Relaxed structures: Pm-3m KMgF3(100) on P4/nmm BiOCl(001)

1 cell of KMgF3(100) on 1 of BiOCl(001), with [001] along [100]; the film is strained by −1.4% and −1.4% in the plane and +1.1% along its normal. The learned potential PET-MAD placed the film on the substrate, for up to three pairs of terminations. DFT then relaxed up to 6 Å on each side of the interface, with the rest of the substrate held and the rest of the film rigid, and the same atoms of each slab alone.

The interface (6 Bi, 6 Cl, 15 F, 5 K, 5 Mg and 6 O atoms), relaxed in r2SCAN+rVV10:
43
Lattice="3.8929 0 0 0 3.8929 0 0 0 53.76" pbc="T T F"
Cl 1.946 0.005 6.646
Bi 3.888 1.946 8.021
O 3.892 0.004 9.276
O 1.945 1.949 9.274
Bi 1.944 0.005 10.524
Cl 0 1.946 11.864
Cl 1.946 0 14.038
Bi 0 1.946 15.369
O 0 0 16.627
O 1.946 1.946 16.627
Bi 1.946 0 17.885
Cl 0 1.946 19.215
Cl 1.946 0 21.39
Bi 3.891 1.948 22.722
O 3.888 0.001 23.974
O 1.946 1.947 23.974
Bi 1.942 0.001 25.229
Cl 3.889 1.948 26.517
F 3.883 0.007 29.112
F 1.937 1.954 29.112
Mg 3.883 1.954 29.208
K 1.937 0.008 31.112
F 3.884 1.954 31.165
F 3.884 0.007 33.154
F 1.937 1.954 33.154
Mg 3.884 1.954 33.163
K 1.937 0.008 35.159
F 3.883 1.954 35.159
F 3.883 0.008 37.155
F 1.937 1.954 37.155
Mg 3.883 1.954 37.155
K 1.937 0.008 39.151
F 3.883 1.954 39.151
F 3.883 0.008 41.147
F 1.937 1.954 41.147
Mg 3.883 1.954 41.147
K 1.934 0.004 43.14
F 3.881 1.954 43.148
F 3.882 0.007 45.142
F 1.934 1.954 45.142
Mg 3.88 1.954 45.156
K 1.935 0.006 47.093
F 3.88 1.954 47.153

The strained slab of Pm-3m KMgF3(100) alone (15 F, 5 K and 5 Mg atoms), relaxed in r2SCAN+rVV10:
25
Lattice="3.8929 0 0 0 3.8929 0 0 0 32" pbc="T T F"
F 3.879 0.011 6.972
F 1.935 1.957 6.971
Mg 3.881 1.958 7.09
K 1.937 0.01 8.982
F 3.881 1.957 9.042
F 3.88 0.01 11.031
F 1.935 1.956 11.03
Mg 3.882 1.957 11.04
K 1.935 0.01 13.035
F 3.881 1.956 13.035
F 3.881 0.01 15.031
F 1.935 1.956 15.031
Mg 3.881 1.956 15.031
K 1.935 0.01 17.027
F 3.881 1.956 17.027
F 3.881 0.01 19.023
F 1.935 1.956 19.023
Mg 3.881 1.956 19.023
K 1.932 0.006 21.016
F 3.88 1.956 21.024
F 3.88 0.009 23.018
F 1.933 1.956 23.018
Mg 3.879 1.956 23.032
K 1.934 0.008 24.968
F 3.878 1.956 25.029

The interface (6 Bi, 6 Cl, 15 F, 5 K, 5 Mg and 6 O atoms), relaxed in r2SCAN+rVV10:
43
Lattice="3.8929 0 0 0 3.8929 0 0 0 56" pbc="T T F"
Cl 1.946 0.005 7.49
Bi 3.888 1.946 8.866
O 3.892 0.004 10.12
O 1.945 1.949 10.119
Bi 1.944 0.005 11.369
Cl 0 1.946 12.708
Cl 1.946 0 14.883
Bi 0 1.946 16.213
O 0 0 17.472
O 1.946 1.946 17.472
Bi 1.946 0 18.73
Cl 0 1.946 20.06
Cl 1.946 0 22.235
Bi 3.891 1.945 23.573
O 1.944 1.945 24.822
O 3.891 3.891 24.822
Bi 1.944 3.891 26.077
Cl 3.892 1.945 27.403
F 1.77 3.739 30.422
K 3.712 1.789 30.54
F 1.767 1.79 32.449
Mg 1.767 3.737 32.424
F 3.714 3.736 32.449
F 1.767 3.736 34.438
K 3.713 1.79 34.455
F 1.767 1.79 36.443
Mg 1.767 3.736 36.443
F 3.713 3.736 36.443
K 3.713 1.79 38.439
F 1.767 3.736 38.439
F 1.767 1.79 40.435
Mg 1.767 3.736 40.435
F 3.713 3.736 40.435
K 3.713 1.79 42.431
F 1.767 3.736 42.431
F 1.764 1.791 44.435
Mg 1.767 3.739 44.426
F 3.713 3.737 44.436
F 1.765 3.737 46.423
K 3.712 1.79 46.478
Mg 1.763 3.737 48.374
F 1.762 1.79 48.493
F 3.709 3.736 48.49

The strained slab of Pm-3m KMgF3(100) alone (15 F, 5 K and 5 Mg atoms), relaxed in r2SCAN+rVV10:
25
Lattice="3.8929 0 0 0 3.8929 0 0 0 32" pbc="T T F"
K 3.713 1.786 7.033
F 1.764 3.734 6.973
F 1.765 1.788 8.985
Mg 1.764 3.735 8.964
F 3.711 3.735 8.984
K 3.711 1.785 10.984
F 1.764 3.734 10.975
F 1.764 1.787 12.978
Mg 1.764 3.733 12.978
F 3.71 3.733 12.978
K 3.71 1.787 14.974
F 1.764 3.733 14.974
F 1.764 1.787 16.97
Mg 1.764 3.733 16.97
F 3.71 3.733 16.97
K 3.71 1.787 18.966
F 1.764 3.733 18.966
F 1.761 1.788 20.97
Mg 1.765 3.736 20.961
F 3.71 3.734 20.971
K 3.709 1.787 23.013
F 1.762 3.734 22.958
Mg 1.76 3.734 24.909
F 1.759 1.787 25.028
F 3.706 3.733 25.025
